Relaxed structures from a DFT study of a Si dangling bond (backed by three Si) near the interface of HfO2/SiO2 on Si(001)

They can include metastable forms and reference structures, such as a clean host or a free molecule. Learned potentials proposed many of the starting structures, and made any amorphous part.

A reaction's end (H6Hf33NO130Si122, net moment 1 μB), relaxed in r2SCAN:
292
Lattice="10.8885 0 0 0 10.8885 0 1.0762 -0.3654 37.9438" pbc="T T T"
O 2.843 2.702 0.103
O 8.337 8.104 0.196
Si 3.996 3.854 0.258
Si 2.082 7.204 0.299
Si 9.461 9.284 0.251
Si 1.562 1.735 0.404
Si 4.144 9.488 0.407
Si 7.575 1.889 0.521
Si 7.211 6.965 0.486
Si 9.309 3.724 0.66
H 1.435 5.318 1.031
Si 0.277 8.184 1.527
Si 2.826 0.085 1.632
Si 5.687 2.816 1.625
Si 8.464 0.05 1.684
Si 2.897 5.432 1.656
Si 5.61 8.188 1.71
Si 0.121 2.744 1.924
Si 8.285 5.417 1.867
Si 4.3 1.397 2.975
Si 9.824 6.807 2.992
Si 1.535 9.554 3.009
Si 7.034 9.562 3.019
Si 4.293 6.802 3.097
Si 9.763 1.273 3.208
Si 1.602 4.077 3.178
Si 6.905 4.108 3.183
Si 5.642 0.016 4.372
Si 8.341 2.705 4.449
Si 0.229 5.479 4.449
Si 2.906 8.194 4.388
Si 8.424 8.173 4.357
Si 2.979 2.696 4.454
Si 5.607 5.472 4.532
Si 0.25 10.835 4.511
Si 1.61 1.347 5.821
Si 6.982 1.353 5.789
Si 4.265 4.084 5.846
Si 9.734 4.089 5.779
Si 1.573 6.841 5.793
Si 7.055 6.838 5.785
Si 4.291 9.54 5.762
Si 9.734 9.494 5.811
Si 8.364 -0.005 7.127
Si 0.217 2.727 7.141
Si 5.669 8.189 7.136
Si 2.955 -0.005 7.181
Si 5.651 2.723 7.159
Si 8.386 5.448 7.159
Si 2.909 5.473 7.157
Si 0.206 8.151 7.174
Si 4.316 1.372 8.535
Si 9.721 1.358 8.488
Si 1.56 4.112 8.508
Si 7.011 4.078 8.512
Si 4.303 6.808 8.502
Si 9.74 6.8 8.543
Si 1.572 9.511 8.518
Si 7.028 9.542 8.513
Si 11.06 -0.028 9.841
Si 2.956 2.779 9.848
Si 5.695 0.019 9.881
Si 8.356 2.703 9.867
Si 5.653 5.44 9.872
Si 11.094 5.439 9.898
Si 2.956 8.169 9.874
Si 8.368 8.172 9.887
Si 1.565 1.374 11.087
Si 9.687 4.079 11.214
Si 1.586 6.812 11.232
Si 6.992 6.811 11.236
Si 4.355 9.532 11.212
Si 7.03 1.354 11.299
Si 4.32 4.099 11.284
Si 9.708 9.53 11.279
Si 2.969 0.081 12.418
Si 11.065 2.65 12.447
Si 2.967 5.507 12.619
Si 8.341 5.456 12.592
Si 5.682 8.178 12.644
Si 11.112 8.168 12.593
Si 8.332 -0.044 12.71
Si 5.68 2.723 12.671
Si 1.532 4.034 13.726
Si 1.67 9.603 13.763
Si 4.283 1.306 13.949
Si 9.788 1.319 13.942
Si 9.736 6.81 13.949
Si 7.014 4.116 14.045
Si 4.254 6.915 14.059
Si 7.002 9.478 14.171
Si 2.626 2.511 15.081
Si 10.942 5.177 15.089
Si 0.559 0.18 15.182
Si 8.731 2.963 15.201
Si 3.279 8.767 15.239
Si 5.848 5.763 15.323
Si 5.095 10.395 15.26
Si 8.24 7.842 15.473
O 1.571 1.385 15.632
O 9.848 4.077 15.696
O 7.06 6.759 15.783
H 0.847 5.804 16.169
O 3.056 3.335 16.415
O 8.178 2.182 16.528
O 11.197 10.241 16.581
H 5.37 -0.061 16.661
O 5.096 5.415 16.727
O 2.488 8.643 16.705
O 8.911 8.103 16.958
Si 1.282 9.355 17.552
O 6.472 3.562 17.885
Si 7.851 2.723 18.017
Si 2.587 3.384 17.963
O 10.022 5.913 17.987
O 1.062 3.976 18.084
Si 5.304 4.654 18.128
Si 9.782 7.504 18.199
O 11.223 8.239 18.241
O 9.217 3.474 18.514
O 2.679 1.897 18.567
O 3.821 4.212 18.648
Si 10.495 4.498 18.648
O 1.963 10.258 18.709
O 7.426 1.516 18.978
O 5.94 5.582 19.294
Si 2.067 0.765 19.528
O 8.995 7.741 19.628
O 0.567 1.291 19.889
O 6.662 10.078 19.982
O 10.721 4.76 20.218
Si 7.527 0.552 20.256
O 9.126 0.27 20.426
Si 6.38 5.197 20.807
O 2.932 0.592 20.877
Si 10.385 1.045 21.049
O 7.825 4.541 21.079
Si 9.192 8 21.221
Hf 5.992 8.81 21.313
O 5.278 4.163 21.435
O 6.376 6.671 21.508
O 10.362 8.964 21.577
O 7.079 1.214 21.651
O 3.247 5.767 21.658
Hf 9.713 4.475 21.824
O 10.025 2.429 21.893
O 4.139 8.241 21.875
O 9.319 6.591 22.077
O 1.541 7.704 22.146
O 7.853 8.581 22.051
O 2.843 3.152 22.166
Si 3.882 4.374 22.188
O 11.035 0.291 22.331
Si 3.006 7.194 22.364
O 5.382 10.29 22.573
Hf 3.145 1.044 22.789
O 11.287 4.824 23.14
Hf 0.685 9.244 23.118
Hf 7.577 6.647 23.327
O 2.576 9.964 23.285
Hf 6.572 0.859 23.536
O 4.899 1.972 23.581
O 1.583 1.822 23.73
O 3.832 4.611 23.846
O 6.463 5.019 23.809
O 8.854 4.876 23.945
Hf 10.427 1.549 23.951
O 8.402 1.994 24.002
O 3.339 7.217 24.04
O 5.873 7.628 24.03
Hf 4.43 9.204 24.12
Hf 1.838 3.837 24.167
Hf 10.425 6.044 24.724
O 11.457 7.838 24.654
O 10.625 10.61 24.726
O 8.727 7.467 24.776
O 6.212 10.156 24.887
O 3.709 0.349 25.048
Hf 7.498 3.619 25.003
Hf 5.032 5.935 24.974
O 10.991 3.084 25.25
O 6.575 1.68 25.544
O 1.373 5.49 25.461
Hf 4.536 2.212 25.717
O 2.71 3.02 25.893
O 5.583 4.022 25.92
Hf 2.149 7.326 26.004
O 3.708 8.783 26.023
O 6.695 6.28 26.306
O 3.754 6.033 26.501
O 8.594 9.783 26.513
O 9.781 6.004 26.597
Hf 6.81 -0.233 26.751
O 1.445 0.785 26.834
Hf 8.291 7.598 26.769
Hf 10.512 10.431 26.782
O 7.991 3.766 26.896
O 1.271 9.129 26.859
Hf 3.008 10.484 26.892
O 9.915 1.464 27.025
Hf 0.929 2.724 27.148
O 4.683 0.897 27.344
O 6.49 8.818 27.535
Hf 6.502 4.923 27.875
O 9.964 7.956 28.008
O 1.939 6.914 28.065
O 7.261 1.144 28.184
O 10.383 3.923 28.188
O 2.231 3.801 28.311
Hf 8.87 2.506 28.371
O 4.896 3.67 28.432
Hf 3.37 5.48 28.486
O 8.01 6.187 28.532
Hf 9.942 5.863 28.737
O 5.221 6.389 28.834
O 2.75 9.739 28.855
O 10.608 10.345 28.864
Hf 0.821 8.522 28.967
Hf 5.593 1.894 29.191
O 0.917 1.87 29.335
O 7.286 3.477 29.393
Hf 5.774 8.326 29.365
O 5.413 10.485 29.639
O 3.724 1.512 29.886
O 11.056 6.943 30.101
Hf 2.348 2.972 30.188
O 9.27 1.893 30.267
O 2.915 5.11 30.376
O 7.385 8.216 30.355
Hf 3.611 10.372 30.494
Hf 10.888 0.496 30.58
O 9.515 4.689 30.698
O 4.39 8.46 30.838
O 0.892 9.367 30.878
O 5.83 2.523 31.225
Hf 7.915 3.245 31.389
O 1.926 0.867 31.604
O 1.032 3.702 31.615
Si 10.552 4.514 31.915
Si 7.7 8.402 31.927
O 3.471 3.372 32.073
O 7.069 4.928 32.082
Hf 11.149 7.866 32.125
O 2.377 7.204 32.218
O 9.156 7.835 32.203
O 9.859 0.096 32.267
O 7.444 9.944 32.315
Hf 2.486 5.18 32.448
Si 4.811 2.6 32.501
O 7.773 1.698 32.608
O 11.212 5.81 32.608
O 3.214 9.832 32.637
O 6.478 7.586 32.727
Si 8.387 0.246 32.914
O 4.253 1.11 32.866
O 4.707 5.937 32.931
Hf 4.052 7.947 32.893
Si 2.743 0.458 32.975
O 9.717 3.583 32.992
Si 6.354 5.937 33.085
O 5.417 3.313 33.837
O 11.19 8.71 33.921
O 1.957 0.691 34.331
O 2.428 5.234 34.414
O 8.246 0.079 34.54
O 7.148 5.861 34.512
Si 9.971 3.423 34.655
O 3.387 7.683 34.751
O 11.487 2.8 34.888
O 8.759 2.538 35.215
O 9.623 4.922 35.168
O 9.247 7.469 35.239
O 3.449 2.53 35.303
Si 1.922 1.921 35.403
Si 5.079 2.791 35.361
Si 8.474 6.058 35.441
Si 2.452 6.512 35.4
Si 10.743 8.143 35.355
Si 7.796 1.263 35.543
O 6.178 1.575 35.517
O 11.816 6.984 35.735
O 5.396 3.808 36.599
O 10.791 9.227 36.593
O 1.81 1.294 36.899
H 10.915 4.943 36.858
O 2.954 6 36.858
O 8.178 0.838 37.043
O 7.923 5.947 36.968
H 5.939 9.762 37.217
N 11.246 4.106 37.312
H 1.365 4.133 37.361
O 4.128 8.056 37.739

A reaction's end (H6Hf33NO130Si122, net moment 1 μB), relaxed in r2SCAN:
292
Lattice="10.8885 0 0 0 10.8885 0 1.0762 -0.3654 37.9438" pbc="T T T"
O 2.825 2.768 0.106
H 10.545 5.619 0.162
O 8.372 8.066 0.156
Si 4.034 3.864 0.276
Si 9.479 9.263 0.254
Si 1.604 1.732 0.43
Si 2.07 7.096 0.371
Si 4.141 9.429 0.416
Si 7.207 6.982 0.505
Si 7.572 1.862 0.561
Si 9.228 3.643 0.717
Si 0.27 8.164 1.529
Si 2.847 0.069 1.61
Si 5.692 2.805 1.613
Si 8.514 0.036 1.67
Si 3.06 5.485 1.707
Si 5.654 8.225 1.732
Si 0.131 2.748 1.89
Si 8.256 5.407 1.864
Si 4.298 1.404 2.955
Si 9.793 6.816 2.998
Si 1.552 9.544 2.995
Si 7.063 9.604 3.024
Si 1.589 4.176 3.067
Si 4.364 6.83 3.122
Si 9.785 1.286 3.192
Si 6.896 4.095 3.179
Si 5.648 0.046 4.364
Si 8.353 2.709 4.41
Si 2.959 2.758 4.364
Si 0.226 5.502 4.429
Si 2.928 8.204 4.372
Si 8.421 8.199 4.357
Si 5.638 5.492 4.537
Si 0.276 10.839 4.483
Si 4.301 9.559 5.745
Si 1.625 1.387 5.768
Si 6.996 1.378 5.773
Si 4.258 4.1 5.806
Si 9.738 4.096 5.752
Si 1.581 6.86 5.77
Si 7.073 6.856 5.788
Si 9.752 9.513 5.793
Si 2.965 0.033 7.142
Si 8.372 0.01 7.105
Si 0.224 2.739 7.111
Si 5.649 2.744 7.128
Si 2.914 5.486 7.131
Si 8.405 5.461 7.143
Si 5.675 8.206 7.122
Si 0.219 8.17 7.155
Si 4.325 1.392 8.512
Si 9.728 1.375 8.464
Si 1.565 4.126 8.482
Si 7.012 4.097 8.486
Si 4.305 6.824 8.482
Si 9.754 6.816 8.525
Si 1.584 9.543 8.487
Si 7.038 9.559 8.495
Si 11.067 -0.009 9.819
Si 8.358 2.72 9.841
Si 2.962 2.795 9.826
Si 2.961 8.193 9.849
Si 5.703 0.037 9.86
Si 5.658 5.458 9.852
Si 11.103 5.452 9.878
Si 8.376 8.186 9.868
Si 1.571 1.391 11.067
Si 9.691 4.094 11.193
Si 1.593 6.831 11.21
Si 6.998 6.827 11.217
Si 4.362 9.548 11.193
Si 7.036 1.37 11.279
Si 4.325 4.115 11.264
Si 9.715 9.546 11.259
Si 2.974 0.096 12.399
Si 11.068 2.665 12.429
Si 2.971 5.523 12.6
Si 8.346 5.471 12.574
Si 5.687 8.192 12.628
Si 11.116 8.183 12.575
Si 8.337 -0.029 12.691
Si 5.684 2.738 12.652
Si 1.535 4.05 13.71
Si 1.675 9.616 13.745
Si 4.286 1.321 13.931
Si 9.793 1.333 13.925
Si 9.74 6.824 13.934
Si 7.019 4.129 14.027
Si 4.26 6.927 14.045
Si 7.008 9.492 14.154
Si 2.628 2.524 15.065
Si 10.944 5.189 15.075
Si 0.563 0.192 15.164
Si 8.734 2.976 15.187
Si 3.283 8.78 15.222
Si 5.099 10.409 15.242
Si 5.855 5.773 15.31
Si 8.243 7.854 15.461
O 1.574 1.397 15.618
O 9.851 4.09 15.686
O 7.062 6.773 15.773
H 0.846 5.814 16.159
O 3.056 3.342 16.406
O 8.178 2.196 16.515
H 5.372 -0.047 16.644
O 11.2 10.253 16.566
O 5.113 5.414 16.72
O 2.491 8.654 16.689
O 8.91 8.11 16.953
Si 1.284 9.365 17.534
O 6.466 3.55 17.898
Si 7.855 2.723 18.008
Si 2.586 3.392 17.952
O 10.026 5.922 17.989
O 1.062 3.984 18.079
Si 5.307 4.654 18.121
Si 9.785 7.514 18.192
O 11.224 8.253 18.231
O 9.216 3.482 18.509
O 2.677 1.907 18.566
O 3.82 4.221 18.639
Si 10.495 4.504 18.642
O 1.964 10.265 18.697
O 7.45 1.507 18.969
O 5.941 5.578 19.295
Si 2.065 0.77 19.518
O 9.003 7.747 19.628
O 0.563 1.289 19.887
O 6.663 10.078 19.983
O 10.718 4.756 20.216
Si 7.53 0.552 20.254
O 9.125 0.261 20.445
Si 6.377 5.19 20.806
O 2.929 0.594 20.871
Si 10.39 1.04 21.052
O 7.822 4.537 21.087
Si 9.19 7.996 21.222
Hf 5.992 8.803 21.306
O 5.275 4.157 21.438
O 6.37 6.663 21.513
O 7.071 1.218 21.646
O 10.355 8.961 21.595
O 3.246 5.762 21.665
Hf 9.713 4.472 21.821
O 10.027 2.423 21.899
O 4.141 8.236 21.892
O 9.316 6.586 22.079
O 7.847 8.572 22.051
O 2.838 3.149 22.169
Si 3.88 4.369 22.192
O 1.542 7.701 22.152
O 11.049 0.289 22.332
Si 3.005 7.188 22.372
O 5.39 10.278 22.573
Hf 3.136 1.04 22.782
O 11.284 4.819 23.146
Hf 0.686 9.24 23.124
Hf 7.572 6.636 23.328
O 2.579 9.961 23.287
Hf 6.57 0.853 23.53
O 4.892 1.959 23.58
O 1.584 1.819 23.739
O 6.46 5.009 23.822
O 3.832 4.602 23.851
Hf 10.428 1.546 23.951
O 8.401 1.986 24.006
O 8.851 4.868 23.95
O 3.336 7.208 24.049
O 5.872 7.615 24.044
Hf 4.432 9.195 24.121
Hf 1.837 3.833 24.173
Hf 10.421 6.037 24.729
O 11.454 7.833 24.661
O 10.626 10.608 24.73
O 8.719 7.455 24.785
O 6.212 10.149 24.889
Hf 7.497 3.61 25.01
Hf 5.03 5.925 24.985
O 3.708 0.339 25.06
O 10.989 3.076 25.258
O 6.571 1.674 25.543
O 1.369 5.483 25.468
Hf 4.531 2.201 25.716
O 2.707 3.015 25.902
O 5.579 4.013 25.934
Hf 2.147 7.319 26.009
O 3.706 8.774 26.027
O 6.689 6.274 26.325
O 3.75 6.023 26.511
O 8.596 9.77 26.518
O 9.778 5.996 26.605
Hf 6.814 -0.242 26.75
O 1.446 0.777 26.85
Hf 8.289 7.586 26.778
Hf 10.514 10.423 26.784
O 7.985 3.757 26.906
O 1.27 9.121 26.868
Hf 3.012 10.476 26.9
O 9.914 1.454 27.032
Hf 0.928 2.717 27.153
O 4.679 0.896 27.352
O 6.488 8.819 27.553
Hf 6.496 4.915 27.888
O 9.961 7.942 28.02
O 1.933 6.904 28.071
O 7.255 1.133 28.188
O 10.378 3.913 28.2
O 2.225 3.792 28.322
Hf 8.865 2.495 28.373
O 4.889 3.671 28.456
Hf 3.366 5.471 28.496
O 8.011 6.169 28.548
Hf 9.943 5.854 28.745
O 5.212 6.39 28.849
O 2.759 9.719 28.865
O 10.606 10.333 28.87
Hf 11.709 8.511 28.974
Hf 5.583 1.879 29.197
O 0.908 1.866 29.35
O 7.281 3.464 29.402
Hf 5.761 8.328 29.381
O 5.399 10.485 29.656
O 3.713 1.505 29.894
O 11.058 6.932 30.112
Hf 2.342 2.966 30.199
O 9.262 1.877 30.271
O 2.893 5.109 30.387
O 7.372 8.2 30.369
Hf 3.595 10.364 30.512
Hf 10.879 0.487 30.583
O 9.523 4.663 30.735
O 4.398 8.469 30.881
O 0.901 9.358 30.883
O 5.832 2.493 31.237
Hf 7.909 3.232 31.387
O 1.923 0.855 31.6
O 1.042 3.683 31.656
Si 10.565 4.504 31.948
Si 7.701 8.394 31.939
O 3.486 3.373 32.074
O 7.059 4.914 32.078
Hf 11.154 7.86 32.133
O 2.388 7.201 32.249
O 9.163 7.834 32.202
O 9.864 0.089 32.282
O 7.448 9.938 32.319
Si 4.813 2.585 32.514
Hf 2.505 5.177 32.465
O 7.789 1.695 32.618
O 11.223 5.807 32.626
O 3.187 9.826 32.682
O 6.491 7.575 32.755
Si 8.389 0.238 32.929
O 4.234 1.103 32.882
Hf 4.053 7.95 32.932
Si 2.721 0.461 32.984
O 4.712 5.934 32.95
O 9.745 3.587 33.051
Si 6.362 5.923 33.094
O 5.421 3.292 33.851
O 11.195 8.7 33.928
O 1.887 0.752 34.304
O 2.43 5.212 34.436
O 7.179 5.816 34.507
O 8.232 0.061 34.553
Si 9.939 3.402 34.699
O 3.407 7.651 34.798
O 11.456 2.851 35.113
O 8.714 2.519 35.205
O 9.26 7.437 35.231
O 3.447 2.525 35.313
O 9.631 4.883 35.3
Si 1.93 1.909 35.443
Si 5.082 2.78 35.38
Si 2.458 6.485 35.433
Si 10.749 8.13 35.362
O 6.157 1.542 35.535
Si 8.463 6.049 35.48
Si 7.774 1.235 35.569
O 11.817 6.964 35.737
O 5.415 3.806 36.601
O 10.805 9.217 36.591
H 10.86 4.879 36.712
O 1.849 1.255 36.919
O 2.905 5.933 36.899
O 7.869 5.981 36.985
O 8.181 0.831 37.064
H 1.353 4.106 37.144
H 5.874 9.651 37.16
N 11.363 4.468 37.506
O 4.144 7.93 37.842

A reaction's end (H6Hf33NO130Si122, net moment 1 μB), relaxed in r2SCAN:
292
Lattice="10.8885 0 0 0 10.8885 0 1.0762 -0.3654 37.9438" pbc="T T T"
O 2.815 2.761 0.138
O 8.237 8.187 0.159
Si 9.441 9.283 0.229
Si 4.029 3.852 0.27
Si 2.137 7.106 0.313
Si 1.561 1.746 0.403
Si 4.164 9.45 0.42
Si 7.58 1.882 0.52
Si 7.198 6.981 0.483
H 10.663 6.754 0.553
Si 9.294 3.724 0.652
Si 0.17 8.012 1.411
Si 2.8 0.053 1.597
Si 5.689 2.783 1.622
Si 8.498 0.065 1.684
Si 3.051 5.484 1.71
Si 5.644 8.212 1.75
Si 0.109 2.756 1.91
Si 8.281 5.433 1.864
Si 4.265 1.389 2.952
Si 1.516 9.514 2.982
Si 7.05 9.608 3.033
Si 1.567 4.189 3.07
Si 4.347 6.824 3.132
Si 9.744 6.835 3.07
Si 9.772 1.291 3.216
Si 6.898 4.108 3.166
Si 5.623 0.044 4.369
Si 8.338 2.72 4.445
Si 2.937 2.762 4.367
Si 2.904 8.202 4.383
Si 8.39 8.22 4.411
Si 0.21 5.508 4.451
Si 5.634 5.48 4.545
Si 0.255 10.83 4.494
Si 1.605 1.388 5.776
Si 6.968 1.378 5.784
Si 4.243 4.097 5.815
Si 9.726 4.105 5.778
Si 1.563 6.863 5.791
Si 7.044 6.857 5.814
Si 9.734 9.527 5.828
Si 4.28 9.559 5.757
Si 8.352 0.024 7.129
Si 0.209 2.74 7.131
Si 5.631 2.745 7.146
Si 2.9 5.487 7.145
Si 5.647 8.208 7.145
Si 2.947 0.036 7.154
Si 8.387 5.468 7.166
Si 11.09 8.173 7.178
Si 4.307 1.393 8.528
Si 9.711 1.383 8.487
Si 1.552 4.128 8.498
Si 6.994 4.1 8.503
Si 4.284 6.825 8.503
Si 9.738 6.821 8.547
Si 1.567 9.547 8.504
Si 7.019 9.562 8.511
Si 11.05 -0.005 9.836
Si 2.947 2.798 9.842
Si 5.685 0.039 9.876
Si 8.342 2.727 9.862
Si 5.642 5.461 9.869
Si 11.09 5.455 9.895
Si 2.943 8.197 9.867
Si 8.36 8.192 9.886
Si 1.555 1.395 11.082
Si 9.677 4.1 11.209
Si 1.576 6.835 11.227
Si 6.982 6.831 11.233
Si 4.347 9.551 11.208
Si 7.02 1.374 11.294
Si 4.31 4.118 11.28
Si 9.699 9.551 11.275
Si 2.96 0.1 12.413
Si 11.054 2.669 12.443
Si 2.957 5.528 12.613
Si 8.333 5.477 12.588
Si 5.673 8.196 12.642
Si 11.101 8.187 12.591
Si 8.322 -0.025 12.706
Si 5.67 2.742 12.667
Si 1.522 4.053 13.721
Si 1.662 9.62 13.758
Si 4.273 1.323 13.944
Si 9.78 1.336 13.938
Si 9.726 6.828 13.947
Si 7.007 4.133 14.039
Si 4.247 6.93 14.056
Si 6.994 9.496 14.168
Si 2.616 2.528 15.076
Si 10.933 5.194 15.086
Si 0.551 0.195 15.178
Si 8.723 2.98 15.197
Si 3.271 8.782 15.233
Si 5.842 5.777 15.321
Si 5.085 10.412 15.256
Si 8.231 7.858 15.472
O 1.56 1.403 15.626
O 9.839 4.094 15.692
O 7.049 6.778 15.78
H 0.838 5.821 16.167
O 3.049 3.348 16.412
O 8.166 2.198 16.521
O 11.19 10.255 16.577
H 5.358 -0.044 16.657
O 5.098 5.417 16.726
O 2.478 8.653 16.697
O 8.902 8.114 16.959
Si 1.275 9.366 17.546
O 6.456 3.554 17.898
Si 7.844 2.727 18.016
Si 2.579 3.394 17.96
O 10.017 5.923 17.986
O 1.053 3.984 18.078
Si 5.298 4.659 18.129
Si 9.776 7.514 18.198
O 11.215 8.253 18.237
O 9.207 3.484 18.509
O 2.674 1.908 18.565
O 3.81 4.226 18.646
Si 10.487 4.506 18.645
O 1.961 10.267 18.701
O 7.437 1.509 18.971
O 5.938 5.586 19.294
Si 2.065 0.772 19.524
O 8.991 7.747 19.629
O 0.563 1.294 19.887
O 6.662 10.077 19.98
O 10.716 4.761 20.215
Si 7.528 0.551 20.253
O 9.126 0.265 20.43
Si 6.38 5.196 20.805
O 2.932 0.595 20.871
Si 10.386 1.043 21.049
O 7.824 4.538 21.076
Si 9.19 7.999 21.222
Hf 5.993 8.807 21.311
O 5.278 4.161 21.432
O 6.378 6.669 21.508
O 7.076 1.214 21.647
O 10.361 8.961 21.58
O 3.247 5.764 21.656
Hf 9.712 4.473 21.823
O 10.025 2.426 21.894
O 4.141 8.237 21.876
O 9.317 6.589 22.076
O 1.543 7.702 22.144
O 7.851 8.58 22.053
O 2.844 3.149 22.163
Si 3.882 4.371 22.186
O 11.039 0.288 22.329
Si 3.007 7.191 22.363
O 5.383 10.286 22.571
Hf 3.146 1.04 22.785
O 11.288 4.82 23.138
Hf 0.687 9.24 23.118
Hf 7.577 6.643 23.328
O 2.579 9.961 23.282
Hf 6.573 0.854 23.533
O 4.9 1.966 23.58
O 1.586 1.817 23.729
O 3.834 4.607 23.843
O 6.464 5.013 23.808
O 8.855 4.871 23.943
Hf 10.43 1.544 23.951
O 8.403 1.988 24
O 3.34 7.213 24.039
O 5.874 7.622 24.033
Hf 4.432 9.199 24.119
Hf 1.841 3.832 24.166
Hf 10.426 6.039 24.723
O 11.459 7.833 24.652
O 10.629 10.605 24.725
O 8.729 7.461 24.777
O 6.216 10.15 24.884
O 3.713 0.34 25.049
Hf 7.5 3.612 25.002
Hf 5.034 5.928 24.974
O 10.994 3.077 25.25
O 6.577 1.673 25.542
O 1.375 5.484 25.459
Hf 4.538 2.203 25.717
O 2.713 3.014 25.891
O 5.585 4.015 25.919
Hf 2.152 7.319 26.002
O 3.711 8.775 26.023
O 6.699 6.27 26.307
O 3.756 6.025 26.5
O 8.597 9.775 26.513
O 9.783 5.996 26.596
Hf 6.813 -0.242 26.749
O 1.449 0.776 26.834
Hf 8.293 7.589 26.77
Hf 10.516 10.423 26.781
O 7.994 3.757 26.896
O 1.274 9.12 26.858
Hf 3.013 10.476 26.894
O 9.92 1.455 27.024
Hf 0.933 2.716 27.146
O 4.687 0.887 27.345
O 6.493 8.81 27.537
Hf 6.505 4.913 27.875
O 9.967 7.947 28.008
O 1.943 6.905 28.064
O 7.265 1.133 28.183
O 10.387 3.913 28.186
O 2.235 3.791 28.311
Hf 8.874 2.497 28.37
O 4.9 3.659 28.432
Hf 3.372 5.471 28.485
O 8.013 6.177 28.532
Hf 9.946 5.853 28.736
O 5.223 6.379 28.832
O 2.757 9.726 28.855
O 10.613 10.336 28.864
Hf 0.825 8.513 28.965
Hf 5.597 1.883 29.191
O 0.923 1.859 29.336
O 7.291 3.467 29.393
Hf 5.775 8.316 29.367
O 5.415 10.473 29.641
O 3.729 1.5 29.888
O 11.062 6.931 30.098
Hf 2.354 2.961 30.186
O 9.275 1.883 30.265
O 2.918 5.1 30.375
O 7.386 8.201 30.355
Hf 3.614 10.358 30.498
Hf 10.894 0.486 30.58
O 9.521 4.678 30.695
O 4.396 8.448 30.846
O 0.9 9.355 30.876
O 5.836 2.513 31.225
Hf 7.92 3.234 31.389
O 1.934 0.851 31.605
O 1.037 3.688 31.614
Si 10.557 4.502 31.912
Si 7.704 8.39 31.927
O 3.477 3.361 32.073
O 7.075 4.918 32.081
Hf 11.154 7.854 32.12
O 2.383 7.193 32.228
O 9.161 7.824 32.199
O 9.864 0.085 32.265
O 7.449 9.933 32.313
Hf 2.491 5.168 32.446
Si 4.818 2.589 32.502
O 7.779 1.687 32.608
O 11.218 5.797 32.605
O 3.221 9.819 32.647
O 6.483 7.574 32.731
Si 8.392 0.234 32.913
O 4.261 1.099 32.866
O 4.712 5.924 32.93
Hf 4.056 7.934 32.905
Si 2.751 0.447 32.977
O 9.72 3.574 32.99
Si 6.36 5.925 33.086
O 5.426 3.303 33.837
O 11.196 8.699 33.913
O 1.967 0.683 34.334
O 2.43 5.21 34.413
O 8.25 0.064 34.539
O 7.149 5.847 34.514
Si 9.978 3.412 34.653
O 3.404 7.65 34.77
O 11.499 2.793 34.871
O 8.773 2.519 35.214
O 9.622 4.907 35.171
O 9.254 7.451 35.23
O 3.463 2.522 35.307
Si 10.748 8.131 35.345
Si 1.932 1.919 35.398
Si 5.091 2.783 35.363
Si 8.475 6.046 35.443
Si 2.455 6.482 35.407
Si 7.806 1.249 35.544
O 6.188 1.565 35.519
O 11.824 6.973 35.727
O 5.41 3.796 36.604
O 10.792 9.225 36.573
H 10.936 4.916 36.847
O 1.818 1.297 36.895
O 2.94 5.94 36.865
O 8.186 0.824 37.044
O 7.919 5.942 36.97
H 5.933 9.714 37.207
N 11.246 4.064 37.289
H 1.365 4.081 37.352
O 4.233 7.918 37.786
